Relaxed structures from a DFT study of Al(N(CH3)2)3 adsorbed on Al/Co-terminated CoAl(110)

They can include metastable forms and reference structures, such as a clean host or a free molecule. Learned potentials proposed many of the starting structures, and made any amorphous part.

A slab (Al57C6Co56H18N3), relaxed in rev-vdW-DF2 with the first 56 atoms held:
140
Lattice="13.9062 0 0 -4.6354 11.472 0 0 0 25" pbc="T T F"
Al 0 0 6
Al 6.953 0 6
Co 4.635 0.819 6
Co 11.589 0.819 6
Al 2.318 1.639 6
Al 9.271 1.639 6
Co 0 2.458 6
Co 6.953 2.458 6
Al 4.635 3.278 6
Al 11.589 3.278 6
Co 2.318 4.097 6
Co 9.271 4.097 6
Al 0 4.917 6
Al 6.953 4.917 6
Co -2.318 5.736 6
Co 4.635 5.736 6
Al 2.318 6.555 6
Al 9.271 6.555 6
Co 0 7.375 6
Co 6.953 7.375 6
Al -2.318 8.194 6
Al 4.635 8.194 6
Co 2.318 9.014 6
Co 9.271 9.014 6
Al 0 9.833 6
Al 6.953 9.833 6
Co -2.318 10.653 6
Co 4.635 10.653 6
Al 3.477 0 8.007
Al 10.43 0 8.007
Co 1.159 0.819 8.007
Co 8.112 0.819 8.007
Al 5.794 1.639 8.007
Al 12.747 1.639 8.007
Co 3.477 2.458 8.007
Co 10.43 2.458 8.007
Al 1.159 3.278 8.007
Al 8.112 3.278 8.007
Co -1.159 4.097 8.007
Co 5.794 4.097 8.007
Al 3.477 4.917 8.007
Al 10.43 4.917 8.007
Co 1.159 5.736 8.007
Co 8.112 5.736 8.007
Al -1.159 6.555 8.007
Al 5.794 6.555 8.007
Co 3.477 7.375 8.007
Co 10.43 7.375 8.007
Al 1.159 8.194 8.007
Al 8.112 8.194 8.007
Co -1.159 9.014 8.007
Co 5.794 9.014 8.007
Al -3.477 9.833 8.007
Al 3.477 9.833 8.007
Co 1.159 10.653 8.007
Co 8.112 10.653 8.007
Al 13.899 0.001 10.011
Co 4.653 0.798 10.002
Co 11.584 0.818 9.991
Al 2.312 1.647 10.007
Al 9.271 1.642 10.011
Co -0.005 2.456 9.995
Co 6.955 2.456 9.986
Al 4.638 3.288 10.005
Al 11.584 3.275 10.014
Co 2.318 4.099 9.989
Co 9.269 4.099 9.989
Al -0.002 4.909 10.006
Al 6.954 4.921 10.014
Co 4.639 5.74 9.991
Co 11.582 5.738 9.982
Al 2.323 6.551 10.004
Al 9.267 6.555 10.011
Co -0.012 7.391 9.999
Co 6.955 7.379 9.992
Al 4.642 8.195 10.007
Co 2.305 9.033 9.998
Co 9.274 9.011 9.986
Al 6.953 9.835 10.011
Co -2.302 10.629 10.008
Co 4.632 10.66 9.983
Al -2.31 8.199 10.054
Al 0.001 9.832 10.107
Al 2.308 11.467 10.057
Co 1.136 0.832 11.933
Co 8.13 0.844 11.942
Co 3.478 2.494 11.918
Co 10.42 2.457 11.939
Co -1.166 4.088 11.937
Co 5.79 4.117 11.936
Co 1.155 5.735 11.919
Co 8.11 5.747 11.938
Co 3.482 7.381 11.92
Co 10.403 7.359 11.94
Co 5.8 9.02 11.935
Co 8.099 10.656 11.937
Al 3.449 0.057 11.997
Al -1.171 6.511 12.044
Al 1.179 8.172 12.018
Al 10.435 0.004 12.132
Al 12.731 1.64 12.136
Al 5.789 1.688 12.065
Al 1.154 3.289 12.123
Al 8.108 3.302 12.125
Al 3.474 4.935 12.136
Al 10.42 4.903 12.129
Al 5.794 6.565 12.136
Al 8.097 8.201 12.129
Al -3.519 9.847 12.064
Al 3.516 9.832 12.05
Co -1.203 8.985 12.246
Co 1.189 10.678 12.254
H 1.757 0.709 14.339
N -1.171 8.59 14.338
Al -0.426 10.34 14.275
N 1.458 10.594 14.366
H 7.503 0.717 14.538
H 0.555 7.323 14.478
H 2.16 8.576 14.544
H -3.092 7.702 14.631
H 5.782 1.209 14.709
H -3.081 9.489 14.711
H -0.986 6.501 14.771
H 3.407 9.813 14.77
C 6.515 0.421 14.939
C -0.44 7.453 14.924
C -2.513 8.584 14.966
C 2.342 9.575 14.959
C 2.158 0.727 15.37
N -1.262 11.427 15.473
H 2.318 1.795 15.63
H 1.362 0.339 16.043
H 6.597 0.347 16.039
H -0.327 7.598 16.016
H -2.416 8.547 16.068
H 2.202 9.539 16.057
C -0.76 11.43 16.836
H 0.121 10.775 16.945
H 4.172 0.973 17.176
H -1.528 11.063 17.551

A slab (Al57C6Co56H18N3), relaxed in rev-vdW-DF2 with the first 56 atoms held:
140
Lattice="13.9062 0 0 -4.6354 11.472 0 0 0 25" pbc="T T F"
Al 0 0 6
Al 6.953 0 6
Co 4.635 0.819 6
Co 11.589 0.819 6
Al 2.318 1.639 6
Al 9.271 1.639 6
Co 0 2.458 6
Co 6.953 2.458 6
Al 4.635 3.278 6
Al 11.589 3.278 6
Co 2.318 4.097 6
Co 9.271 4.097 6
Al 0 4.917 6
Al 6.953 4.917 6
Co -2.318 5.736 6
Co 4.635 5.736 6
Al 2.318 6.555 6
Al 9.271 6.555 6
Co 0 7.375 6
Co 6.953 7.375 6
Al -2.318 8.194 6
Al 4.635 8.194 6
Co 2.318 9.014 6
Co 9.271 9.014 6
Al 0 9.833 6
Al 6.953 9.833 6
Co -2.318 10.653 6
Co 4.635 10.653 6
Al 3.477 0 8.007
Al 10.43 0 8.007
Co 1.159 0.819 8.007
Co 8.112 0.819 8.007
Al 5.794 1.639 8.007
Al 12.747 1.639 8.007
Co 3.477 2.458 8.007
Co 10.43 2.458 8.007
Al 1.159 3.278 8.007
Al 8.112 3.278 8.007
Co -1.159 4.097 8.007
Co 5.794 4.097 8.007
Al 3.477 4.917 8.007
Al 10.43 4.917 8.007
Co 1.159 5.736 8.007
Co 8.112 5.736 8.007
Al -1.159 6.555 8.007
Al 5.794 6.555 8.007
Co 3.477 7.375 8.007
Co 10.43 7.375 8.007
Al 1.159 8.194 8.007
Al 8.112 8.194 8.007
Co -1.159 9.014 8.007
Co 5.794 9.014 8.007
Al -3.477 9.833 8.007
Al 3.477 9.833 8.007
Co 1.159 10.653 8.007
Co 8.112 10.653 8.007
Al -0.001 0 10.015
Co 4.647 0.831 10.014
Co 11.589 0.823 10.002
Al 2.323 1.64 10.014
Al 9.283 1.647 9.993
Co 6.942 2.446 10.005
Co 0.004 2.46 9.995
Al 4.637 3.278 10.009
Al 11.593 3.279 10.023
Co 2.318 4.101 9.99
Co 9.276 4.096 10.002
Al 0.003 4.918 10.011
Al 6.952 4.91 10.011
Co -2.315 5.737 9.996
Co 4.633 5.739 9.984
Al 2.318 6.56 10.014
Al 9.271 6.556 10.016
Co -0.004 7.373 9.992
Co 6.956 7.367 9.989
Al -2.321 8.195 10.015
Al 4.635 8.195 10.01
Co 2.331 9.021 10.014
Co 9.268 9.014 9.997
Al -0.005 9.831 9.996
Al 6.947 9.831 10.011
Co 4.62 10.645 10.005
Co -2.323 10.652 9.994
Al 2.312 11.467 10.009
Co 1.159 0.82 11.938
Co 8.12 0.825 11.898
Co 3.507 2.461 11.93
Co -1.141 4.106 11.938
Co 5.782 4.082 11.922
Co 1.155 5.731 11.938
Co 8.112 5.726 11.936
Co 3.483 7.401 11.931
Co 10.426 7.378 11.941
Co -1.157 9.02 11.931
Co 5.777 9.007 11.923
Co 1.145 10.642 11.892
Co 8.101 10.653 11.936
Co 10.428 2.456 11.956
Al 3.476 0.009 12.097
Al 12.756 1.637 12.116
Al 1.182 3.274 12.129
Al 8.091 3.253 12.096
Al 3.476 4.932 12.116
Al 10.433 4.923 12.116
Al 5.792 6.544 12.113
Al -1.158 6.566 12.133
Al 1.163 8.19 12.097
Al 8.1 8.191 12.125
Al -3.48 9.836 12.134
Al 5.764 11.46 12.095
Al 5.823 1.628 12.507
Al 3.476 9.863 12.51
H 10.36 2.404 14.123
Al 7.896 0.671 14.258
N 6.079 1.453 14.543
N 3.398 10.17 14.544
H 1.362 9.561 14.689
H 0.199 11.202 14.683
H 6.972 3.381 14.788
H 5.513 10.381 14.787
H 5.211 3.327 15.07
H 4.884 8.738 15.081
C 5 0.688 15.197
H 4.05 1.251 15.158
C 10.188 2.275 15.219
C 6.157 2.774 15.21
H 2.542 8.322 15.169
C 2.321 9.405 15.203
C 4.672 9.814 15.213
N 9.02 1.474 15.459
H 11.117 1.821 15.63
H 10.103 3.3 15.645
H 5.238 0.487 16.257
H 6.343 2.656 16.292
H 2.211 9.702 16.262
H 4.623 10.038 16.293
C 8.768 1.311 16.877
H 7.87 0.694 17.053
H 9.615 0.817 17.399
H 8.604 2.284 17.388

A slab (Al57C6Co56H18N3), relaxed in rev-vdW-DF2 with the first 56 atoms held:
140
Lattice="13.9062 0 0 -4.6354 11.472 0 0 0 25" pbc="T T F"
Al 0 0 6
Al 6.953 0 6
Co 4.635 0.819 6
Co 11.589 0.819 6
Al 2.318 1.639 6
Al 9.271 1.639 6
Co 0 2.458 6
Co 6.953 2.458 6
Al 4.635 3.278 6
Al 11.589 3.278 6
Co 2.318 4.097 6
Co 9.271 4.097 6
Al 0 4.917 6
Al 6.953 4.917 6
Co -2.318 5.736 6
Co 4.635 5.736 6
Al 2.318 6.555 6
Al 9.271 6.555 6
Co 0 7.375 6
Co 6.953 7.375 6
Al -2.318 8.194 6
Al 4.635 8.194 6
Co 2.318 9.014 6
Co 9.271 9.014 6
Al 0 9.833 6
Al 6.953 9.833 6
Co -2.318 10.653 6
Co 4.635 10.653 6
Al 3.477 0 8.007
Al 10.43 0 8.007
Co 1.159 0.819 8.007
Co 8.112 0.819 8.007
Al 5.794 1.639 8.007
Al 12.747 1.639 8.007
Co 3.477 2.458 8.007
Co 10.43 2.458 8.007
Al 1.159 3.278 8.007
Al 8.112 3.278 8.007
Co -1.159 4.097 8.007
Co 5.794 4.097 8.007
Al 3.477 4.917 8.007
Al 10.43 4.917 8.007
Co 1.159 5.736 8.007
Co 8.112 5.736 8.007
Al -1.159 6.555 8.007
Al 5.794 6.555 8.007
Co 3.477 7.375 8.007
Co 10.43 7.375 8.007
Al 1.159 8.194 8.007
Al 8.112 8.194 8.007
Co -1.159 9.014 8.007
Co 5.794 9.014 8.007
Al -3.477 9.833 8.007
Al 3.477 9.833 8.007
Co 1.159 10.653 8.007
Co 8.112 10.653 8.007
Al 0.002 0.002 10.012
Co 4.652 0.829 10.021
Co 11.59 0.826 9.983
Al 2.31 1.633 9.987
Co 6.945 2.427 10.046
Co -0.004 2.46 9.989
Al 4.631 3.278 10.016
Al 11.591 3.282 10.008
Co 2.309 4.102 9.984
Co 9.275 4.092 9.99
Al -0.003 4.92 10.018
Al 6.959 4.919 9.998
Co -2.32 5.739 9.993
Co 4.635 5.735 9.986
Al 2.315 6.556 10.006
Al 9.272 6.557 10.015
Co -0.001 7.379 9.994
Co 6.956 7.373 9.991
Al -2.316 8.194 10.014
Al 4.635 8.185 10.006
Co 2.314 9.016 9.978
Co 9.275 9.016 9.995
Al 0.007 9.839 10.017
Al 6.961 9.831 10.005
Co -2.318 10.648 9.988
Co 4.628 10.66 10.001
Al 6.964 0.012 10.075
Al 9.257 1.632 10.056
Co 1.172 0.829 11.928
Co 3.398 2.467 11.891
Co 10.464 2.479 11.938
Co -1.173 4.099 11.938
Co 5.807 4.131 11.906
Co 8.106 5.741 11.937
Co 1.164 5.753 11.938
Co 3.469 7.352 11.928
Co 10.432 7.384 11.937
Co -1.153 9.008 11.935
Co 5.797 9.011 11.913
Co 8.124 10.651 11.934
Co 1.187 10.67 11.992
Al 5.835 11.467 12.038
Al 12.769 1.637 12.129
Al 1.128 3.298 12.128
Al 8.112 3.288 12.057
Al 3.474 4.909 12.113
Al 10.424 4.936 12.128
Al -1.155 6.552 12.13
Al 5.791 6.568 12.129
Al 1.164 8.211 12.131
Al 8.114 8.194 12.131
Al -3.469 9.843 12.131
Al 3.461 9.781 12.05
Al -1.151 11.45 12.078
Co 8.161 0.799 12.21
Al 5.671 1.699 12.366
Al 6.607 0 14.242
N 8.456 0.594 14.305
N 5.486 1.618 14.419
H 4.338 9.986 14.503
H 5.731 11.102 14.54
H 3.911 0.174 14.622
H 8.381 2.704 14.646
H 6.609 3.432 14.577
H 10.012 2.006 14.655
H 0.419 8.951 14.72
H 3.392 1.881 14.783
C 4.67 10.98 14.84
C 8.959 1.825 14.943
C 4.203 1.164 15.007
C 5.842 2.867 15.123
H 4.956 3.523 15.185
C 0.887 9.147 15.697
N 1.649 10.372 15.664
H 4.641 10.987 15.944
H 8.917 1.734 16.047
H 1.51 8.263 15.957
H 4.304 1.063 16.103
H 6.196 2.669 16.151
H 0.071 9.198 16.449
H 7.293 0.232 16.961
C 2.138 10.733 16.978
H 2.846 9.982 17.392
H 1.307 10.82 17.71

A slab (Al57C6Co56H18N3), relaxed in rev-vdW-DF2 with the first 56 atoms held:
140
Lattice="13.9062 0 0 -4.6354 11.472 0 0 0 25" pbc="T T F"
Al 0 0 6
Al 6.953 0 6
Co 4.635 0.819 6
Co 11.589 0.819 6
Al 2.318 1.639 6
Al 9.271 1.639 6
Co 0 2.458 6
Co 6.953 2.458 6
Al 4.635 3.278 6
Al 11.589 3.278 6
Co 2.318 4.097 6
Co 9.271 4.097 6
Al 0 4.917 6
Al 6.953 4.917 6
Co -2.318 5.736 6
Co 4.635 5.736 6
Al 2.318 6.555 6
Al 9.271 6.555 6
Co 0 7.375 6
Co 6.953 7.375 6
Al -2.318 8.194 6
Al 4.635 8.194 6
Co 2.318 9.014 6
Co 9.271 9.014 6
Al 0 9.833 6
Al 6.953 9.833 6
Co -2.318 10.653 6
Co 4.635 10.653 6
Al 3.477 0 8.007
Al 10.43 0 8.007
Co 1.159 0.819 8.007
Co 8.112 0.819 8.007
Al 5.794 1.639 8.007
Al 12.747 1.639 8.007
Co 3.477 2.458 8.007
Co 10.43 2.458 8.007
Al 1.159 3.278 8.007
Al 8.112 3.278 8.007
Co -1.159 4.097 8.007
Co 5.794 4.097 8.007
Al 3.477 4.917 8.007
Al 10.43 4.917 8.007
Co 1.159 5.736 8.007
Co 8.112 5.736 8.007
Al -1.159 6.555 8.007
Al 5.794 6.555 8.007
Co 3.477 7.375 8.007
Co 10.43 7.375 8.007
Al 1.159 8.194 8.007
Al 8.112 8.194 8.007
Co -1.159 9.014 8.007
Co 5.794 9.014 8.007
Al -3.477 9.833 8.007
Al 3.477 9.833 8.007
Co 1.159 10.653 8.007
Co 8.112 10.653 8.007
Al 0.007 0 10.009
Co 4.633 0.825 9.984
Co 11.598 0.823 9.985
Al 2.32 1.639 10.016
Al 9.275 1.641 10.004
Co -0.001 2.456 9.991
Co 6.954 2.458 9.987
Al 4.637 3.28 10.012
Al 11.586 3.277 10.008
Co 2.319 4.096 9.995
Co 9.269 4.098 9.994
Al -0.005 4.913 10.007
Al 6.95 4.915 10.012
Co 4.632 5.738 9.981
Co 11.581 5.731 9.988
Al 2.311 6.557 10.016
Al 9.267 6.554 10.015
Co 0.014 7.38 10.03
Co 6.951 7.375 9.995
Al -2.319 8.191 10.003
Al 4.634 8.202 10.021
Co 9.274 9.013 9.991
Al 0.003 9.831 10.008
Al 6.958 9.836 10.007
Co 4.627 10.641 10.032
Co -2.317 10.654 9.989
Al 2.321 11.469 10.01
Co 2.319 9.012 10.052
Co 1.162 0.81 11.939
Co 8.124 0.83 11.917
Co 3.486 2.466 11.941
Co 10.432 2.469 11.935
Co -1.169 4.084 11.927
Co 5.797 4.09 11.934
Co 1.157 5.699 11.925
Co 8.097 5.732 11.938
Co 3.471 7.374 11.944
Co 10.429 7.375 11.935
Co -1.168 9.008 11.915
Co 5.833 9.003 11.932
Co 1.17 10.636 11.909
Co 8.131 10.655 11.925
Al 10.45 0.026 12.066
Al 5.801 1.627 12.11
Al 12.752 1.636 12.132
Al 1.161 3.257 12.115
Al 8.113 3.275 12.131
Al 3.489 4.94 12.125
Al 10.419 4.919 12.133
Al -1.183 6.545 12.071
Al 5.762 6.548 12.118
Al 8.131 8.185 12.113
Al -3.468 9.829 12.131
Al -1.148 11.471 12.108
Al 1.136 8.179 12.413
Al 3.498 9.851 12.409
H 5.773 8.91 14.165
H 1.21 5.763 14.274
Al 3.168 7.804 14.308
N 1.187 7.897 14.446
N 3.794 9.691 14.431
H 4.968 5.39 14.705
H 5.704 10.61 14.731
H -0.365 6.46 14.764
C 5.218 9.621 14.818
H 0.585 9.904 14.816
C 0.73 6.56 14.879
H 2.158 10.97 14.898
H -0.658 8.687 15.135
H 8.39 0.205 15.177
C 0.424 8.897 15.219
C 3.168 10.744 15.256
C 4.718 5.715 15.727
N 3.831 6.855 15.713
H 0.987 6.373 15.937
H 5.336 9.263 15.857
H 4.265 4.844 16.247
H 5.676 5.939 16.246
H 0.695 8.881 16.29
H 3.124 10.455 16.322
H 2.808 8.144 17.045
C 3.488 7.276 17.058
H 2.984 6.47 17.632
H 4.385 7.569 17.646
